Relaxed structures from a DFT study of Fe on Ga's site at the antiphase boundary on (110) in GaAs (F-43m)

They can include metastable forms and reference structures, such as a clean host or a free molecule. Learned potentials proposed many of the starting structures, and made any amorphous part.

A guest at one site (As108FeGa107, net moment 5 μB), relaxed in r2SCAN:
216
Lattice="0 11.3361 0 -12.0237 0 0 0 0 36.1577" pbc="T T T"
Fe -10.02 2.991 0.962
Ga -6.018 3.002 0.961
Ga -1.999 3.002 0.962
As -12 4.395 0.95
As -8.04 4.395 0.95
As -4.009 4.412 0.95
Ga -10.021 8.663 0.962
Ga -6.014 8.666 0.962
Ga -2.003 8.666 0.962
As -12.022 10.083 0.951
As -8.019 10.082 0.951
As -4.009 10.081 0.951
Ga -12.018 0.163 2.95
Ga -8.022 0.163 2.949
Ga -4.008 0.164 2.946
Ga -8.014 5.825 2.94
Ga -4.008 5.829 2.946
Ga -0.002 5.825 2.94
As -10.02 1.59 2.958
As -6.015 1.578 2.972
As -2.001 1.578 2.972
As -10.02 7.242 2.972
As -6.011 7.246 2.973
As -2.005 7.246 2.973
As -8.017 4.425 4.946
As -4.009 4.426 4.948
As 0.001 4.425 4.946
As -4.009 10.096 4.947
Ga -10.02 3.009 4.968
Ga -6.013 3.016 4.971
Ga -2.004 3.016 4.971
Ga -10.02 8.682 4.971
Ga -6.012 8.683 4.973
Ga -2.006 8.683 4.973
As -8.017 10.092 4.951
As -0.001 10.092 4.951
As -10.02 1.494 6.94
As -6.012 1.496 6.938
As -2.004 1.496 6.938
As -10.02 7.163 6.938
As -6.013 7.163 6.939
As -2.004 7.163 6.939
Ga -8.016 0.043 7.042
Ga -4.008 0.043 7.042
Ga -0.001 0.043 7.042
Ga -8.017 5.709 7.039
Ga -4.009 5.71 7.041
Ga 0 5.709 7.039
Ga -8.017 4.207 8.939
Ga -4.008 4.208 8.939
Ga 0 4.207 8.939
Ga -8.016 9.875 8.94
Ga -4.008 9.876 8.938
Ga 0 9.875 8.94
As -10.02 2.755 9.043
As -6.012 2.755 9.042
As -2.005 2.755 9.042
As -10.02 8.422 9.041
As -6.012 8.423 9.042
As -2.004 8.423 9.042
Ga -10.02 1.235 11.009
Ga -6.012 1.236 11.008
Ga -2.005 1.236 11.008
As -8.016 5.493 11.032
As -4.008 5.493 11.033
As 0 5.493 11.032
Ga -10.02 6.904 11.008
Ga -6.013 6.904 11.008
Ga -2.004 6.904 11.008
As -8.016 11.161 11.033
As -4.008 11.161 11.033
As -0.001 11.161 11.033
As -10.02 2.674 13.009
As -6.012 2.674 13.008
As -2.004 2.674 13.008
Ga -8.016 4.091 13.034
Ga -4.008 4.091 13.034
Ga -0.001 4.091 13.034
As -10.02 8.342 13.008
As -6.012 8.342 13.008
As -2.004 8.342 13.008
Ga -8.016 9.759 13.035
Ga -4.008 9.759 13.034
Ga 0 9.759 13.035
Ga -10.02 1.256 15.021
Ga -6.012 1.256 15.02
Ga -2.004 1.256 15.02
As -8.016 5.507 15.032
As -4.008 5.507 15.032
As 0 5.507 15.032
Ga -10.02 6.924 15.02
Ga -6.012 6.924 15.02
Ga -2.004 6.924 15.02
As -8.016 11.176 15.032
As -4.008 11.176 15.032
As 0 11.176 15.032
As -10.02 2.673 17.031
As -6.012 2.673 17.031
As -2.004 2.673 17.031
Ga -8.016 4.09 17.031
Ga -4.008 4.09 17.031
Ga 0 4.09 17.031
As -10.02 8.341 17.031
As -6.012 8.341 17.031
As -2.004 8.341 17.031
Ga -8.016 9.758 17.031
Ga -4.008 9.758 17.031
Ga 0 9.758 17.031
Ga -10.02 1.256 19.041
Ga -6.012 1.256 19.041
Ga -2.004 1.256 19.041
As -8.016 5.507 19.03
As -4.008 5.507 19.03
As 0 5.507 19.03
Ga -10.02 6.924 19.041
Ga -6.012 6.924 19.041
Ga -2.004 6.924 19.041
As -8.016 11.175 19.03
As -4.008 11.175 19.03
As 0 11.175 19.03
Ga -8.016 4.09 21.027
Ga -4.008 4.09 21.027
Ga 0 4.09 21.027
Ga -8.016 9.758 21.027
Ga -4.008 9.758 21.027
Ga 0 9.758 21.027
As -10.02 2.674 21.054
As -6.012 2.674 21.054
As -2.004 2.674 21.054
As -10.02 8.342 21.054
As -6.012 8.342 21.054
As -2.004 8.342 21.054
As -8.016 5.492 23.029
As -4.008 5.492 23.029
As 0 5.492 23.029
As -8.016 11.16 23.029
As -4.008 11.16 23.029
As 0 11.16 23.029
Ga -10.02 1.235 23.054
Ga -6.012 1.235 23.054
Ga -2.004 1.235 23.054
Ga -10.02 6.903 23.054
Ga -6.012 6.903 23.054
Ga -2.004 6.903 23.054
As -10.02 2.755 25.019
As -6.012 2.755 25.019
As -2.004 2.754 25.019
As -10.02 8.423 25.02
As -6.012 8.423 25.019
As -2.004 8.423 25.019
Ga -8.016 4.207 25.123
Ga -4.008 4.207 25.123
Ga 0 4.207 25.123
Ga -8.016 9.876 25.123
Ga -4.008 9.876 25.123
Ga 0 9.876 25.123
Ga -8.016 0.042 27.02
Ga -4.008 0.042 27.02
Ga -0.001 0.042 27.02
Ga -8.016 5.71 27.02
Ga -4.008 5.71 27.02
Ga 0 5.71 27.02
As -10.02 1.495 27.122
As -6.012 1.495 27.123
As -2.004 1.495 27.123
As -10.02 7.163 27.123
As -6.012 7.163 27.122
As -2.004 7.163 27.123
Ga -10.02 3.016 29.088
Ga -6.012 3.015 29.089
Ga -2.004 3.015 29.089
As -8.016 4.426 29.114
As -4.008 4.426 29.114
As 0 4.426 29.114
Ga -10.02 8.682 29.089
Ga -6.012 8.683 29.088
Ga -2.004 8.683 29.089
As -8.016 10.093 29.113
As -4.008 10.093 29.113
As 0 10.093 29.113
Ga -8.016 0.16 31.114
Ga -4.008 0.16 31.114
Ga 0 0.16 31.114
As -10.02 1.575 31.086
As -6.012 1.577 31.089
As -2.004 1.576 31.088
Ga -8.016 5.827 31.117
Ga -4.008 5.828 31.116
Ga 0 5.826 31.118
As -10.02 7.243 31.089
As -6.013 7.244 31.088
As -2.004 7.244 31.088
Ga -10.02 2.989 33.103
Ga -6.013 2.995 33.102
Ga -2.004 2.995 33.102
As -8.018 4.41 33.115
As -4.009 4.411 33.113
As 0.001 4.41 33.115
Ga -10.02 8.661 33.102
Ga -6.012 8.664 33.1
Ga -2.005 8.663 33.1
As -8.017 10.078 33.111
As -4.009 10.081 33.113
As 0 10.078 33.111
Ga -12.017 0.164 35.108
Ga -8.023 0.163 35.108
Ga -4.008 0.164 35.112
As -10.02 1.593 35.129
As -6.015 1.579 35.111
As -2.001 1.579 35.111
Ga -8.014 5.826 35.117
Ga -4.008 5.829 35.111
Ga -0.002 5.826 35.117
As -10.02 7.243 35.112
As -6.011 7.248 35.11
As -2.005 7.248 35.111

A guest at one site (As108FeGa107, net moment 5 μB), relaxed in r2SCAN:
216
Lattice="0 11.3361 0 -12.0237 0 0 0 0 36.1577" pbc="T T T"
Ga -10.02 2.986 0.967
Ga -6.013 2.994 0.965
Ga -2.004 2.994 0.965
As -8.018 4.409 0.955
As -4.009 4.41 0.952
As 0.001 4.408 0.955
Ga -10.02 8.661 0.964
Ga -6.012 8.663 0.961
Ga -2.005 8.663 0.961
As -8.017 10.078 0.95
As -4.009 10.08 0.951
As 0 10.078 0.95
Ga -12.013 0.166 2.944
Ga -8.027 0.166 2.944
Ga -4.008 0.163 2.948
Ga -4.008 5.829 2.949
As -10.021 1.598 3.002
As -6.016 1.576 2.977
As -2.001 1.576 2.977
Ga -8.015 5.826 2.954
Ga -0.002 5.826 2.954
As -10.02 7.242 2.976
As -6.012 7.247 2.974
As -2.005 7.247 2.974
As -12.001 4.405 4.943
As -8.04 4.405 4.943
As -4.009 4.425 4.948
As -4.009 10.095 4.949
Fe -10.021 3.007 4.986
Ga -6.018 3.022 4.973
Ga -1.999 3.023 4.973
Ga -10.021 8.683 4.973
Ga -6.015 8.687 4.971
Ga -2.002 8.688 4.972
As -12.021 10.098 4.95
As -8.02 10.098 4.95
As -10.02 1.513 6.944
As -6.017 1.496 6.939
As -2 1.496 6.939
As -10.02 7.157 6.934
As -6.013 7.163 6.936
As -2.004 7.163 6.935
Ga -12.014 0.047 7.043
Ga -8.025 0.047 7.043
Ga -4.008 0.048 7.039
Ga -8.015 5.702 7.03
Ga -4.008 5.711 7.039
Ga -0.002 5.703 7.031
Ga -12.022 4.206 8.936
Ga -8.02 4.206 8.936
Ga -4.009 4.208 8.937
Ga -8.018 9.872 8.942
Ga -4.009 9.88 8.936
Ga 0 9.872 8.941
As -6.013 2.756 9.041
As -2.004 2.755 9.041
As -10.021 8.42 9.036
As -6.011 8.423 9.038
As -2.006 8.423 9.038
As -10.021 2.749 9.052
Ga -10.021 1.235 11.018
Ga -6.011 1.237 11.006
Ga -2.006 1.237 11.006
As -8.016 5.494 11.03
As -4.008 5.494 11.03
As -0.001 5.494 11.03
Ga -10.02 6.904 11.007
Ga -6.012 6.905 11.007
Ga -2.004 6.905 11.007
As -8.016 11.162 11.032
As -4.008 11.161 11.032
As -0.001 11.162 11.032
As -10.021 2.677 13.013
As -6.013 2.675 13.007
As -2.005 2.675 13.007
Ga -8.016 4.093 13.033
Ga -4.009 4.092 13.033
Ga -0.001 4.093 13.033
As -10.02 8.343 13.007
As -6.012 8.343 13.007
As -2.005 8.343 13.007
Ga -8.016 9.759 13.034
Ga -4.009 9.76 13.034
Ga -0.001 9.759 13.034
Ga -10.02 1.257 15.023
Ga -6.012 1.258 15.019
Ga -2.005 1.258 15.019
As -8.016 5.508 15.031
As -4.009 5.508 15.031
As -0.001 5.508 15.031
Ga -10.02 6.925 15.02
Ga -6.013 6.925 15.02
Ga -2.005 6.925 15.02
As -8.016 11.177 15.031
As -4.009 11.177 15.031
As -0.001 11.177 15.031
As -10.02 2.674 17.033
As -6.013 2.673 17.03
As -2.005 2.673 17.03
Ga -8.016 4.091 17.03
Ga -4.009 4.091 17.03
Ga -0.001 4.091 17.03
As -10.02 8.342 17.03
As -6.012 8.341 17.03
As -2.005 8.341 17.03
Ga -8.016 9.759 17.03
Ga -4.009 9.759 17.03
Ga -0.001 9.759 17.03
Ga -10.02 1.256 19.042
Ga -6.013 1.256 19.041
Ga -2.005 1.256 19.041
As -8.016 5.508 19.029
As -4.009 5.507 19.029
As -0.001 5.508 19.029
Ga -10.02 6.924 19.04
Ga -6.012 6.924 19.041
Ga -2.005 6.924 19.041
As -8.016 11.175 19.029
As -4.009 11.176 19.029
As -0.001 11.175 19.029
Ga -8.016 4.09 21.027
Ga -4.009 4.09 21.026
Ga -0.001 4.09 21.027
Ga -8.016 9.758 21.026
Ga -4.009 9.758 21.026
Ga -0.001 9.758 21.026
As -10.02 2.674 21.054
As -6.013 2.674 21.053
As -2.005 2.674 21.053
As -10.02 8.342 21.053
As -6.012 8.342 21.053
As -2.005 8.342 21.053
As -8.016 5.492 23.028
As -4.009 5.492 23.028
As -0.001 5.492 23.028
As -8.016 11.16 23.028
As -4.009 11.16 23.028
As -0.001 11.16 23.028
Ga -10.02 1.235 23.054
Ga -6.013 1.235 23.053
Ga -2.005 1.235 23.053
Ga -10.02 6.903 23.053
Ga -6.013 6.903 23.053
Ga -2.005 6.903 23.053
As -10.02 2.754 25.019
As -6.013 2.754 25.019
As -2.005 2.754 25.019
As -10.02 8.422 25.019
As -6.013 8.422 25.019
As -2.005 8.422 25.019
Ga -8.017 4.207 25.122
Ga -4.009 4.207 25.122
Ga -0.001 4.207 25.122
Ga -8.016 9.875 25.122
Ga -4.009 9.875 25.122
Ga -0.001 9.875 25.122
Ga -8.016 0.042 27.019
Ga -4.009 0.042 27.019
Ga -0.001 0.042 27.019
Ga -8.016 5.71 27.02
Ga -4.009 5.71 27.019
Ga -0.001 5.71 27.02
As -10.02 1.495 27.122
As -6.013 1.495 27.122
As -2.005 1.495 27.122
As -10.02 7.163 27.122
As -6.013 7.163 27.122
As -2.005 7.163 27.122
Ga -10.02 3.014 29.088
Ga -6.012 3.014 29.089
Ga -2.005 3.014 29.089
As -8.016 4.425 29.113
As -4.009 4.425 29.113
As -0.001 4.425 29.113
Ga -10.02 8.682 29.088
Ga -6.013 8.682 29.088
Ga -2.005 8.682 29.088
As -8.017 10.093 29.113
As -4.009 10.093 29.113
As -0.001 10.093 29.113
Ga -8.016 0.159 31.115
Ga -4.009 0.158 31.115
Ga -0.001 0.159 31.115
As -10.02 1.575 31.088
As -6.012 1.575 31.088
As -2.005 1.575 31.088
Ga -8.016 5.827 31.115
Ga -4.009 5.826 31.115
Ga -0.001 5.827 31.115
As -10.02 7.243 31.088
As -6.012 7.243 31.088
As -2.005 7.243 31.088
Ga -10.02 2.994 33.1
Ga -6.013 2.993 33.101
Ga -2.005 2.993 33.101
As -8.016 4.41 33.113
As -4.009 4.41 33.112
As -0.001 4.41 33.113
Ga -10.02 8.661 33.101
Ga -6.013 8.661 33.1
Ga -2.004 8.661 33.1
As -8.017 10.077 33.112
As -4.009 10.077 33.112
As 0 10.078 33.112
Ga -8.017 0.159 35.11
Ga -4.009 0.16 35.11
Ga 0 0.159 35.11
As -10.02 1.576 35.109
As -6.013 1.577 35.112
As -2.004 1.577 35.111
Ga -8.017 5.825 35.113
Ga -4.009 5.827 35.112
Ga 0 5.825 35.114
As -10.02 7.243 35.111
As -6.013 7.244 35.11
As -2.004 7.244 35.11

A guest at one site (As108FeGa107, net moment 5 μB), relaxed in r2SCAN:
216
Lattice="0 11.3361 0 -12.0237 0 0 0 0 36.1577" pbc="T T T"
Ga -10.018 2.991 0.968
Ga -6.012 2.995 0.962
Ga -2.006 2.991 0.968
As -8.015 4.412 0.95
As -4.009 4.412 0.951
As 0 4.407 0.953
Ga -10.027 8.665 0.961
Ga -6.012 8.667 0.963
Ga -1.997 8.666 0.961
As -8.019 10.08 0.953
As -4.005 10.08 0.953
As 0 10.093 0.981
Ga -8.02 0.167 2.947
Ga -4.004 0.169 2.947
Ga -8.016 5.83 2.946
Ga -4.008 5.831 2.946
Ga 0 5.827 2.947
Fe 0 0.17 2.954
As -10.039 1.563 2.975
As -6.012 1.578 2.974
As -1.985 1.564 2.975
As -10.021 7.245 2.974
As -6.012 7.246 2.974
As -2.003 7.246 2.974
As -8.013 4.429 4.949
As -4.01 4.429 4.948
As 0 4.422 4.946
As -8.019 10.094 4.946
As -4.005 10.095 4.946
As 0 10.101 4.929
Ga -10.015 3.014 4.963
Ga -6.012 3.016 4.971
Ga -2.008 3.015 4.964
Ga -10.024 8.684 4.974
Ga -6.012 8.688 4.971
Ga -1.999 8.684 4.974
As -10.021 1.494 6.935
As -6.012 1.495 6.937
As -2.003 1.494 6.934
As -10.02 7.16 6.94
As -6.012 7.166 6.938
As -2.004 7.16 6.94
Ga -8.017 0.043 7.038
Ga -4.007 0.042 7.038
Ga 0 0.036 7.033
Ga -8.014 5.712 7.042
Ga -4.011 5.711 7.042
Ga 0 5.708 7.039
Ga -8.016 4.207 8.939
Ga -4.007 4.207 8.938
Ga 0 4.206 8.937
Ga -8.015 9.878 8.936
Ga -4.009 9.878 8.936
Ga 0 9.87 8.938
As -10.02 2.754 9.038
As -6.012 2.755 9.04
As -2.004 2.753 9.039
As -10.018 8.422 9.039
As -6.012 8.423 9.042
As -2.006 8.422 9.039
Ga -10.019 1.236 11.006
Ga -6.012 1.236 11.007
Ga -2.005 1.236 11.006
As -8.016 5.493 11.032
As -4.008 5.493 11.031
As 0 5.492 11.031
Ga -10.02 6.904 11.008
Ga -6.012 6.904 11.007
Ga -2.003 6.904 11.008
As -8.016 11.161 11.031
As -4.008 11.161 11.031
As 0 11.162 11.028
As -10.02 2.674 13.006
As -6.012 2.675 13.007
As -2.004 2.674 13.006
Ga -8.016 4.091 13.033
Ga -4.007 4.091 13.033
Ga 0 4.091 13.033
As -10.02 8.343 13.007
As -6.012 8.342 13.007
As -2.004 8.343 13.007
Ga -8.015 9.759 13.033
Ga -4.008 9.759 13.033
Ga 0 9.759 13.032
Ga -10.02 1.256 15.019
Ga -6.012 1.257 15.019
Ga -2.004 1.256 15.019
As -8.016 5.508 15.031
As -4.008 5.508 15.031
As 0 5.508 15.031
Ga -10.02 6.924 15.019
Ga -6.012 6.924 15.019
Ga -2.004 6.924 15.019
As -8.016 11.176 15.031
As -4.008 11.176 15.031
As 0 11.176 15.03
As -10.02 2.673 17.03
As -6.012 2.673 17.03
As -2.004 2.673 17.03
Ga -8.016 4.091 17.03
Ga -4.008 4.091 17.03
Ga 0 4.09 17.03
As -10.02 8.341 17.03
As -6.012 8.341 17.03
As -2.004 8.341 17.03
Ga -8.016 9.759 17.03
Ga -4.008 9.759 17.03
Ga 0 9.759 17.029
Ga -10.02 1.256 19.04
Ga -6.012 1.256 19.04
Ga -2.004 1.256 19.04
As -8.016 5.507 19.029
As -4.008 5.507 19.028
As 0 5.507 19.029
Ga -10.02 6.924 19.04
Ga -6.012 6.924 19.04
Ga -2.004 6.924 19.04
As -8.016 11.175 19.029
As -4.008 11.175 19.029
As 0 11.175 19.028
Ga -8.016 4.09 21.026
Ga -4.008 4.09 21.026
Ga 0 4.09 21.026
Ga -8.016 9.758 21.026
Ga -4.008 9.758 21.026
Ga 0 9.758 21.026
As -10.02 2.674 21.053
As -6.012 2.674 21.053
As -2.004 2.674 21.053
As -10.02 8.342 21.053
As -6.012 8.342 21.053
As -2.004 8.342 21.053
As -8.016 5.492 23.028
As -4.008 5.492 23.028
As 0 5.492 23.028
As -8.016 11.16 23.028
As -4.008 11.16 23.028
As 0 11.16 23.028
Ga -10.02 1.234 23.053
Ga -6.012 1.235 23.053
Ga -2.004 1.235 23.053
Ga -10.02 6.903 23.053
Ga -6.012 6.903 23.053
Ga -2.004 6.903 23.053
As -10.02 2.754 25.019
As -6.012 2.754 25.019
As -2.004 2.754 25.019
As -10.02 8.422 25.019
As -6.012 8.422 25.019
As -2.004 8.422 25.019
Ga -8.016 4.207 25.122
Ga -4.008 4.207 25.122
Ga 0 4.207 25.122
Ga -8.016 9.875 25.122
Ga -4.008 9.875 25.122
Ga 0 9.875 25.122
Ga -8.016 0.041 27.02
Ga -4.008 0.042 27.02
Ga 0 0.041 27.02
Ga -8.016 5.71 27.02
Ga -4.008 5.71 27.02
Ga 0 5.71 27.02
As -10.02 1.494 27.123
As -6.012 1.494 27.122
As -2.004 1.494 27.123
As -10.02 7.163 27.122
As -6.012 7.162 27.122
As -2.004 7.163 27.123
Ga -10.02 3.014 29.089
Ga -6.012 3.014 29.089
Ga -2.004 3.014 29.089
As -8.016 4.424 29.113
As -4.008 4.424 29.113
As 0 4.424 29.113
Ga -10.02 8.682 29.089
Ga -6.012 8.682 29.089
Ga -2.004 8.682 29.089
As -8.016 10.093 29.114
As -4.008 10.093 29.113
As 0 10.093 29.114
Ga -8.016 0.158 31.116
Ga -4.008 0.158 31.116
Ga 0 0.159 31.117
As -10.02 1.575 31.089
As -6.012 1.575 31.089
As -2.004 1.575 31.089
Ga -8.016 5.826 31.115
Ga -4.008 5.826 31.115
Ga 0 5.826 31.116
As -10.02 7.243 31.088
As -6.012 7.243 31.088
As -2.004 7.243 31.088
Ga -10.02 2.992 33.104
Ga -6.012 2.993 33.102
Ga -2.003 2.992 33.104
As -8.016 4.409 33.112
As -4.007 4.409 33.112
As 0 4.409 33.113
Ga -10.02 8.661 33.101
Ga -6.012 8.662 33.1
Ga -2.004 8.661 33.101
As -8.016 10.078 33.113
As -4.008 10.078 33.113
As 0 10.078 33.114
Ga -8.017 0.16 35.112
Ga -4.007 0.159 35.112
Ga 0 0.151 35.121
As -10.022 1.575 35.114
As -6.012 1.576 35.111
As -2.002 1.575 35.114
Ga -8.016 5.829 35.11
Ga -4.008 5.828 35.11
Ga 0 5.826 35.112
As -10.021 7.244 35.11
As -6.012 7.247 35.111
As -2.004 7.244 35.11

A guest at one site (As108FeGa107, net moment 5 μB), relaxed in r2SCAN:
216
Lattice="0 11.3361 0 -12.0237 0 0 0 0 36.1577" pbc="T T T"
Ga -10.02 2.994 0.962
Ga -6.012 2.994 0.962
Ga -2.004 2.995 0.962
As -8.016 4.411 0.95
As -4.008 4.411 0.95
As 0 4.411 0.95
Ga -10.02 8.663 0.962
Ga -6.012 8.663 0.962
Ga -2.004 8.663 0.962
As -8.016 10.079 0.95
As -4.008 10.079 0.95
As 0 10.079 0.95
Ga -8.016 0.16 2.948
Ga -4.008 0.16 2.948
Ga 0 0.16 2.948
Ga -8.016 5.828 2.948
Ga -4.008 5.828 2.948
Ga 0 5.828 2.948
As -10.02 1.577 2.975
As -6.012 1.576 2.975
As -2.004 1.577 2.975
As -10.02 7.244 2.975
As -6.012 7.245 2.974
As -2.004 7.245 2.975
As -8.016 4.426 4.95
As -4.008 4.426 4.95
As -8.016 10.094 4.95
As -4.008 10.094 4.95
As 0 10.094 4.95
Ga -10.02 3.015 4.975
Ga -6.012 3.015 4.974
Ga -2.004 3.015 4.975
As 0 4.426 4.95
Ga -10.02 8.683 4.975
Ga -6.012 8.683 4.974
Ga -2.004 8.683 4.974
As -10.02 1.496 6.941
As -6.012 1.496 6.941
As -2.004 1.496 6.941
As -10.02 7.164 6.941
As -6.012 7.164 6.94
As -2.004 7.164 6.941
Ga -8.016 0.043 7.043
Ga -4.008 0.043 7.043
Ga 0 0.043 7.044
Ga -8.015 5.711 7.044
Ga -4.008 5.711 7.044
Ga 0 5.712 7.044
Ga -8.016 4.209 8.942
Ga -4.008 4.208 8.942
Ga 0 4.207 8.941
Ga -8.016 9.877 8.941
Ga -4.008 9.876 8.941
Ga 0 9.877 8.941
As -10.02 2.755 9.044
As -6.012 2.755 9.044
As -2.004 2.755 9.044
As -10.02 8.424 9.043
As -6.012 8.423 9.044
As -2.004 8.424 9.044
Ga -10.02 1.237 11.013
Ga -6.012 1.236 11.011
Ga -2.003 1.237 11.013
As -8.016 5.493 11.035
As -4.008 5.493 11.035
As 0 5.495 11.032
Ga -10.02 6.904 11.01
Ga -6.012 6.902 11.009
Ga -2.004 6.904 11.01
As -8.017 11.161 11.034
As -4.007 11.161 11.034
As 0 11.162 11.035
As -10.022 2.676 13.013
As -6.012 2.674 13.01
As -2.002 2.676 13.013
Ga -8.017 4.09 13.037
Ga -4.007 4.09 13.037
Ga 0 4.098 13.042
As -10.021 8.344 13.008
As -6.012 8.34 13.01
As -2.004 8.344 13.008
Ga -8.015 9.757 13.035
Ga -4.009 9.758 13.035
Ga 0 9.761 13.038
Ga -10.017 1.258 15.028
Ga -6.012 1.255 15.022
Ga -2.007 1.258 15.028
As -8.018 5.506 15.034
As -4.005 5.506 15.034
Ga -10.025 6.921 15.019
Ga -6.012 6.92 15.022
Ga -1.999 6.921 15.019
As -8.015 11.173 15.032
As -4.009 11.173 15.033
As 0 11.178 15.035
As 0 5.495 15.057
As -10.04 2.686 17.031
As -6.012 2.671 17.031
As -1.984 2.686 17.031
Ga -8.021 4.083 17.03
Ga -4.004 4.083 17.031
Fe 0 4.084 17.03
As -10.021 8.339 17.031
As -6.012 8.338 17.031
As -2.003 8.338 17.031
Ga -8.017 9.755 17.03
Ga -4.007 9.755 17.03
Ga -0.001 9.758 17.03
Ga -10.017 1.257 19.034
Ga -6.012 1.255 19.04
Ga -2.006 1.257 19.034
As -8.019 5.506 19.027
As -4.005 5.506 19.027
As 0 5.494 19.004
Ga -10.026 6.921 19.042
Ga -6.012 6.919 19.039
Ga -1.998 6.921 19.042
As -8.014 11.173 19.028
As -4.009 11.173 19.028
As 0 11.178 19.026
As -10.022 2.675 21.048
As -2.003 2.676 21.048
Ga -8.017 4.09 21.023
Ga -4.007 4.09 21.024
Ga 0 4.098 21.019
Ga -8.015 9.757 21.026
Ga -4.009 9.758 21.026
Ga 0 9.761 21.023
As -6.012 2.674 21.052
As -10.021 8.343 21.053
As -6.012 8.34 21.051
As -2.004 8.344 21.053
Ga -10.02 1.237 23.048
Ga -2.003 1.237 23.048
As -8.016 5.493 23.026
As -4.008 5.492 23.026
As 0 5.495 23.028
As -8.017 11.161 23.027
As -4.007 11.161 23.027
As 0 11.162 23.026
Ga -6.012 1.236 23.05
Ga -10.02 6.904 23.052
Ga -6.012 6.902 23.052
Ga -2.004 6.904 23.051
As -10.02 2.755 25.017
As -6.012 2.755 25.017
As -2.004 2.755 25.017
As -10.02 8.424 25.018
As -6.012 8.423 25.017
As -2.004 8.424 25.018
Ga -8.016 4.209 25.12
Ga -4.008 4.209 25.119
Ga 0 4.207 25.12
Ga -8.016 9.877 25.12
Ga -4.008 9.877 25.12
Ga 0 9.877 25.12
Ga -8.016 0.043 27.017
Ga -4.008 0.043 27.017
Ga 0 0.043 27.017
Ga -8.016 5.71 27.017
Ga -4.008 5.71 27.017
Ga 0 5.712 27.017
As -10.02 1.496 27.12
As -6.012 1.496 27.12
As -2.004 1.496 27.12
As -10.02 7.164 27.12
As -6.012 7.164 27.12
As -2.004 7.164 27.12
Ga -10.02 3.015 29.086
Ga -6.012 3.015 29.086
Ga -2.004 3.015 29.086
As -8.016 4.426 29.111
As -4.008 4.426 29.111
As 0 4.426 29.11
Ga -10.02 8.683 29.086
Ga -6.012 8.683 29.086
Ga -2.004 8.683 29.086
As -8.016 10.094 29.111
As -4.008 10.094 29.111
As 0 10.094 29.111
Ga -8.016 0.16 31.113
Ga -4.008 0.16 31.113
Ga 0 0.16 31.113
As -10.02 1.577 31.086
As -6.012 1.577 31.086
As -2.004 1.577 31.086
Ga -8.016 5.828 31.113
Ga -4.008 5.828 31.113
Ga 0 5.828 31.113
As -10.02 7.245 31.086
As -6.012 7.245 31.086
As -2.004 7.245 31.086
Ga -10.02 2.995 33.099
Ga -6.012 2.995 33.099
Ga -2.004 2.995 33.099
As -8.016 4.411 33.111
As -4.008 4.411 33.111
As 0 4.411 33.11
Ga -10.02 8.663 33.099
Ga -6.012 8.663 33.099
Ga -2.004 8.663 33.099
As -8.016 10.079 33.111
As -4.008 10.079 33.111
As 0 10.079 33.11
Ga -8.016 0.16 35.109
Ga -4.008 0.16 35.109
Ga 0 0.16 35.109
As -10.02 1.578 35.109
As -6.012 1.578 35.109
As -2.004 1.578 35.109
Ga -8.016 5.828 35.109
Ga -4.008 5.828 35.109
Ga 0 5.828 35.109
As -10.02 7.246 35.109
As -6.012 7.246 35.109
As -2.004 7.246 35.109
